Rb4Na2BiAs (C2/m)

Rb4Na2BiAs was built from K2NaBi (P63/mmc; itself a constructed crystal) by replacing K by Rb, then replacing 50% of the Bi by As in an ordered pattern.

The geometry is from PBEsol (our DFT code, 420 eV cutoff) under symmetry constraints. Single-point runs followed with the hybrid HSE06 (VASP). Values from the machine-learned potential MACE-MPA-0 and r2SCAN (our DFT code) follow a separate relaxation.

Computing times, on virtual CPUs of a shared AMD EPYC server
Method | k-points | One run
PBEsol (our DFT code) | 4×4×4 | 1.9 min on 1 CPU
r2SCAN (our DFT code) | 4×4×4 | 98 s on 2 CPUs
HLE17 (VASP) | 4×4×4 | not given
HSEsol (VASP) | 2×2×2 | not given
HSE06 (VASP) | 2×2×2 | not given
MACE-MPA-0 | n/a | under 1 s on 1 CPU
One run is the wall time to compute the 16-atom cell from scratch, at fixed geometry with those k-points, plus any analysis of its bands, orbitals and charges, which differs between methods.

Spin-orbit coupling is left out of the properties listed below, though the crystal holds Bi.

Monoclinic, C2/m (No. 12), with a = 24.865 Å, b = 5.593 Å, c = 9.675 Å, β = 112.9°
Na 4i (0.1253, 0, 0.136), 4i (0.3751, 0, 0.390)
Rb 4i (0.2076, 0, 0.532), 4i (0.7058, 0, 0.048), 4i (0.0447, 0, 0.371), 4i (0.4577, 0, 0.119)
As 4i (0.6260, 0, 0.292)
Bi 4i (0.1244, 0, 0.790)

At 0 K, PBEsol finds no imaginary vibration at the zone centre. Its PBEsol energy of mixing from Rb2NaBi and Rb2NaAs in the P63/mmc structure is +8 meV/atom.

Property | PBEsol | HSE06 | MACE-MPA-0 | r2SCAN
Band gap (eV) | 0.00 | 0.48 | n/a | 0.33
Formation energy (eV/atom) | −0.347 | n/a | −0.344 | −0.481
Volume per atom (Å³) | 38.74 | n/a | 42.00 | 39.73
Bulk modulus (GPa) | 13 | n/a | 10 | 14
Harmonic-mean electron mass (m_e) | n/a | n/a | n/a | 0.113
Shear modulus (GPa) | 8 | n/a | 6 | 8
Debye temperature from elasticity (K) | 143 | n/a | 130 | 147

It has no band gap in PBEsol.